Relaxed crystal structures

Cs2ReBr6 (Fm-3m), relaxed in r2SCAN:
{"group": "Fm-3m", "cell": {"a": 10.845}, "sites": [["Cs", "8c", 0.25, 0.25, 0.25], ["Re", "4a", 0, 0, 0], ["Br", "24e", 0.2332, 0, 0]]}

K2ReBr6 (Fm-3m), relaxed in r2SCAN:
{"group": "Fm-3m", "cell": {"a": 10.448}, "sites": [["K", "8c", 0.25, 0.25, 0.25], ["Re", "4a", 0, 0, 0], ["Br", "24e", 0.241, 0, 0]]}

Cs2AgReCl6 (Fm-3m), relaxed in r2SCAN:
{"group": "Fm-3m", "cell": {"a": 10.309}, "sites": [["Cs", "8c", 0.25, 0.25, 0.25], ["Re", "4a", 0, 0, 0], ["Ag", "4b", 0.5, 0.5, 0.5], ["Cl", "24e", 0.2348, 0, 0]]}

ReCl4 (Pm-3m), relaxed in r2SCAN:
{"group": "Pm-3m", "cell": {"a": 4.716}, "sites": [["Re", "1a", 0, 0, 0], ["Cl", "3d", 0.5, 0, 0], ["Cl", "1b", 0.5, 0.5, 0.5]]}
